Relaxed structures: Ti5Ru6Sb

One point defect at a time was put into Ti5Ru6Sb: Ti vacancy (site 3 of 3); Ru vacancy (next to 6 Ru, 2 Sb and 6 Ti); Ru vacancy (next to 6 Ru, 1 Sb and 7 Ti). The perfect cell has 24 atoms. Its lattice was held, and the atoms relaxed.

Ti5Ru6Sb (Immm), relaxed in PBEsol:
{"group": "Immm", "cell": {"a": 4.334, "b": 6.133, "c": 13.036}, "sites": [["Ru", "4h", 0, 0.2566, 0.5], ["Ru", "8l", 0, 0.2469, 0.1686], ["Sb", "2d", 0, 0.5, 0], ["Ti", "2a", 0, 0, 0], ["Ti", "4i", 0, 0, 0.3326], ["Ti", "4j", 0, 0.5, 0.3321]]}

A neutral Ti vacancy (site 3 of 3) in Ti5Ru6Sb (Immm), 24-atom cell, relaxed in r2SCAN:
23
Lattice="4.3592 6.1689 0 4.3592 -6.1689 0 -2.1796 -3.0844 -6.556" pbc="T T T"
Sb 2.18 -6.169 -6.554
Ti 2.231 -3.094 -6.507
Ti 6.487 -3.075 -6.507
Ti 4.368 -6.117 -4.385
Ti 4.35 -0.051 -4.385
Ru 2.146 -4.611 -4.325
Ti 0 -3.084 -4.334
Ru 2.147 -1.557 -4.325
Ru 6.573 -1.558 -4.325
Ru 2.213 1.557 -4.325
Ru 4.365 -4.686 -2.21
Ti 2.251 -3.095 -2.218
Ti 6.468 -3.074 -2.218
Ru 0.004 -1.528 -2.209
Ru 4.353 -1.483 -2.21
Ti 2.18 0 -2.193
Ti 6.539 0 -2.211
Ru 4.355 1.528 -2.209
Ru 2.176 -1.483 -0.009
Ru 6.541 -1.496 -0.045
Ru 2.183 1.483 -0.009
Ru 6.537 1.496 -0.045
Sb 4.359 3.084 -0.001

A neutral Ti vacancy (site 3 of 3) in Ti5Ru6Sb (Immm), 24-atom cell, relaxed in PBEsol:
23
Lattice="4.3341 6.1327 0 4.3341 -6.1327 0 -2.167 -3.0664 -6.5181" pbc="T T T"
Sb 2.167 -6.133 -6.517
Ti 2.218 -3.075 -6.469
Ti 6.45 -3.057 -6.469
Ti 4.343 -6.08 -4.361
Ti 4.325 -0.053 -4.361
Ru 2.139 -4.58 -4.299
Ti 0 -3.066 -4.308
Ru 2.139 -1.553 -4.299
Ru 6.53 -1.553 -4.299
Ru 2.195 1.553 -4.299
Ru 4.339 -4.655 -2.205
Ti 2.237 -3.077 -2.204
Ti 6.431 -3.056 -2.204
Ru 0.004 -1.517 -2.198
Ru 4.329 -1.477 -2.205
Ti 2.167 0 -2.182
Ti 6.501 0 -2.2
Ru 4.331 1.517 -2.198
Ru 2.164 -1.473 -0.009
Ru 6.502 -1.483 -0.039
Ru 2.17 1.473 -0.009
Ru 6.5 1.483 -0.039
Sb 4.334 3.066 0

A neutral Ru vacancy (next to 6 Ru, 2 Sb and 6 Ti) in Ti5Ru6Sb (Immm), 24-atom cell, relaxed in r2SCAN:
23
Lattice="4.3592 6.1689 0 4.3592 -6.1689 0 -2.1796 -3.0844 -6.556" pbc="T T T"
Ti 0 -3.099 -4.397
Ti 4.361 -3.085 -4.354
Ru 6.538 -1.577 -4.356
Ti 0.001 -0.002 -4.395
Ti 4.357 0.04 -4.426
Ru 2.188 -4.599 -4.307
Ru 2.18 -1.574 -4.332
Ru 2.169 1.553 -4.31
Ru 4.359 -4.662 -2.2
Ru -0.01 -1.531 -2.246
Ru 4.368 -1.514 -2.249
Ti 2.18 -0.015 -2.159
Ti 6.54 0 -2.202
Ru 4.36 1.51 -2.224
Ti 2.181 3.082 -2.161
Ti 2.177 -3.045 -2.13
Sb 4.258 -3.013 0
Ru 6.542 -1.499 0
Ti 0.068 -0.036 0
Ti 4.293 -0.031 0
Ru 6.534 1.43 0
Ru 2.185 1.514 0
Sb 4.459 3.147 0

A neutral Ru vacancy (next to 6 Ru, 2 Sb and 6 Ti) in Ti5Ru6Sb (Immm), 24-atom cell, relaxed in PBEsol:
23
Lattice="4.3341 6.1327 0 4.3341 -6.1327 0 -2.167 -3.0664 -6.5181" pbc="T T T"
Ti -0.002 -3.081 -4.372
Ti 0.001 -0.002 -4.374
Ti 4.331 0.036 -4.399
Ru 2.178 -4.57 -4.278
Ti 4.337 -3.068 -4.328
Ru 2.167 -1.566 -4.306
Ru 6.501 -1.568 -4.333
Ru 2.154 1.544 -4.281
Ru 4.334 -4.635 -2.185
Ru -0.013 -1.522 -2.237
Ru 4.345 -1.504 -2.24
Ti 6.504 -0.002 -2.19
Ru 4.334 1.5 -2.212
Ti 2.164 -3.03 -2.119
Ti 2.165 -0.015 -2.147
Ti 2.168 3.064 -2.145
Sb 4.223 -2.988 0
Ru 6.504 -1.49 0
Ti 0.071 -0.037 0
Ti 4.266 -0.03 0
Ru 6.496 1.415 0
Ru 2.172 1.51 0
Sb 4.443 3.134 0

A neutral Ru vacancy (next to 6 Ru, 1 Sb and 7 Ti) in Ti5Ru6Sb (Immm), 24-atom cell, relaxed in r2SCAN:
23
Lattice="4.3592 6.1689 0 4.3592 -6.1689 0 -2.1796 -3.0844 -6.556" pbc="T T T"
Ru -0.001 -4.566 -6.533
Ti 6.534 -3.052 -6.515
Sb 2.179 -6.245 -6.436
Ti 4.318 -6.183 -4.371
Ti -0.056 -3.041 -4.355
Ti 4.398 -0.026 -4.367
Ru 2.185 -4.563 -4.334
Ti 4.417 -3.046 -4.349
Ru 2.181 -1.565 -4.336
Ru 2.174 1.555 -4.346
Ti 6.537 -0.043 -2.256
Ru 4.359 -4.653 -2.227
Ti 2.189 -3.084 -2.18
Ti 6.531 -3.053 -2.233
Ru 0.002 -1.509 -2.213
Ru 4.355 -1.54 -2.194
Ti 2.181 0.001 -2.203
Ru 4.36 1.514 -2.247
Ru 6.541 -1.484 -0.005
Ti 4.363 -0.015 -0.002
Ru 2.198 1.5 -0.033
Ru 6.522 1.48 -0.03
Sb 4.36 3.082 -0.006

A neutral Ru vacancy (next to 6 Ru, 1 Sb and 7 Ti) in Ti5Ru6Sb (Immm), 24-atom cell, relaxed in PBEsol:
23
Lattice="4.3341 6.1327 0 4.3341 -6.1327 0 -2.167 -3.0664 -6.5181" pbc="T T T"
Ru -0.001 -4.538 -6.492
Ti 6.496 -3.037 -6.481
Sb 2.166 -6.216 -6.386
Ti 4.298 -6.142 -4.348
Ru 2.172 -4.53 -4.309
Ti -0.056 -3.02 -4.33
Ti 4.391 -3.026 -4.324
Ru 2.168 -1.557 -4.311
Ti 4.367 -0.024 -4.344
Ru 2.162 1.543 -4.32
Ru 4.333 -4.626 -2.215
Ti 2.177 -3.065 -2.164
Ti 6.493 -3.033 -2.221
Ru 0.005 -1.498 -2.199
Ru 4.327 -1.533 -2.176
Ti 2.17 0 -2.189
Ti 6.498 -0.042 -2.247
Ru 4.335 1.504 -2.236
Ru 6.503 -1.475 -0.006
Ti 4.339 -0.017 -0.003
Ru 2.188 1.49 -0.038
Ru 6.482 1.468 -0.035
Sb 4.335 3.063 -0.007
